Relaxed crystal structures

Li2FeS2 (P3m1), relaxed in r2SCAN:
{"group": "P3m1", "cell": {"a": 3.885, "c": 6.221}, "sites": [["Li", "1a", 0, 0, 0], ["S", "1b", "1/3", "2/3", 0.2091], ["S", "1c", "2/3", "1/3", 0.7051], ["Fe", "1b", "1/3", "2/3", 0.5861], ["Li", "1c", "2/3", "1/3", 0.3062]]}

Na3Fe2S4 (Cm), relaxed in r2SCAN:
{"group": "Cm", "cell": {"a": 13.02, "b": 5.505, "c": 6.358, "beta": 118.34}, "sites": [["Fe", "4b", 0, 0.2435, 0], ["S", "2a", 0.103, 0, 0.8752], ["S", "2a", 0.8779, 0, 0.0825], ["S", "2a", 0.1081, 0.5, 0.2981], ["S", "2a", 0.892, 0.5, 0.6868], ["Na", "2a", 0.3392, 0, 0.1744], ["Na", "2a", 0.6382, 0, 0.7568], ["Na", "2a", 0.3537, 0.5, 0.5005]]}

Cs2NaFe2S4 (C2), relaxed in r2SCAN:
{"group": "C2", "cell": {"a": 13.975, "b": 5.596, "c": 6.47, "beta": 90.06}, "sites": [["Fe", "2a", 0, 0.008, 0], ["Fe", "2a", 0, 0.502, 0], ["Na", "2b", 0, 0.0195, 0.5], ["S", "4c", 0.0971, 0.255, 0.1954], ["S", "4c", 0.0905, 0.7557, 0.8039], ["Cs", "4c", 0.2522, 0.2547, 0.7481]]}

CsLiFeS2 (C2/m), relaxed in r2SCAN:
{"group": "C2/m", "cell": {"a": 14.565, "b": 4.034, "c": 8.136, "beta": 105.23}, "sites": [["Cs", "2b", 0, 0.5, 0], ["Cs", "2d", 0, 0.5, 0.5], ["Fe", "4i", 0.2462, 0, 0.119], ["Li", "4i", 0.2464, 0.5, 0.3837], ["S", "4i", 0.3375, 0.5, 0.1653], ["S", "4i", 0.1579, 0, 0.3169]]}

Cs2KFe2S4 (C2/m), relaxed in r2SCAN:
{"group": "C2/m", "cell": {"a": 14.48, "b": 5.48, "c": 6.94, "beta": 98.53}, "sites": [["Cs", "4i", 0.2469, 0, 0.2726], ["K", "2a", 0, 0, 0], ["Fe", "4h", 0, 0.2487, 0.5], ["S", "4i", 0.1141, 0, 0.666], ["S", "4i", 0.4339, 0, 0.7019]]}

Cs2LiFe2S4 (C2), relaxed in r2SCAN:
{"group": "C2", "cell": {"a": 13.932, "b": 5.593, "c": 5.937, "beta": 89.73}, "sites": [["Fe", "2a", 0, 0.008, 0], ["Fe", "2a", 0, 0.5017, 0], ["Li", "2b", 0, 0.0132, 0.5], ["S", "4c", 0.0934, 0.2513, 0.2212], ["S", "4c", 0.0888, 0.7579, 0.7813], ["Cs", "4c", 0.2523, 0.2535, 0.7385]]}
